Trigonal Au3TeSe3Br from first principles

This crystal was derived from Ag3TeSe3Br (R3m; itself a constructed crystal) by replacing Ag by Au.

How was it computed?
Structure relaxed by r2SCAN in the program VASP. Also run on that structure: the hybrid HSE06 (VASP). Relaxed separately: PBEsol (GPAW).

Computing times, on virtual CPUs of a shared Intel Xeon server
Method | k-points | One run
r2SCAN (VASP) | 7×7×7 | not given
r2SCAN (GPAW) | 7×7×7 | 4.6 min on 8 CPUs
PBEsol (GPAW) | 7×7×7 | 3.1 min on 2 CPUs
r2SCAN+D3(BJ) (VASP) | 7×7×7 | not given
TASK (GPAW) | 7×7×7 | 2.8 min on 8 CPUs
ωB97X (VASP) | 4×4×4 | not given
HSE06 (VASP) | 4×4×4 | not given
One run is the wall time to compute the 8-atom cell from scratch, at fixed geometry with those k-points, plus any analysis of its bands, orbitals and charges, which differs between methods.

Spin-orbit coupling is left out of the properties listed below, though the crystal holds Te. The formation energy's elemental references include the Br2 molecule.

What does the calculation predict?
Method | Band gap (eV) | Formation energy (eV/atom) | Volume per atom (Å³) | Harmonic-mean electron mass (m_e)
r2SCAN | 0.80 | −0.003 | 28.34 | 0.468
HSE06 | 1.36 | n/a | n/a | n/a
PBEsol | 0.35 | 0.051 | 25.98 | n/a

In r2SCAN the gap is indirect; the valence edge is mainly Au d and Br p. ωB97X typically makes a semiconductor's gap 4.2 eV too wide. The hybrid ωB97X in the program VASP disagrees on the band gap, giving 5.51 eV. Local-orbital PBEsol in the program GPAW disagrees on the harmonic-mean electron mass, giving 0.181 m_e.

What is known of its stability?
At 0 K, PBEsol finds a vibration that is very soft or unstable.

Where are the atoms?
The crystal is trigonal (R3m). Its primitive cell in fractional coordinates:
a, b, c = 6.136, 6.136, 6.136 Å; α, β, γ = 83.36°, 83.36°, 83.36°
Se 0.9035 0.4535 0.9035
Se 0.9035 0.9035 0.4535
Se 0.4535 0.9035 0.9035
Br 0.2896 0.2896 0.2896
Au 0.1772 0.7414 0.1772
Au 0.1772 0.1772 0.7414
Au 0.7414 0.1772 0.1772
Te 0.6242 0.6242 0.6242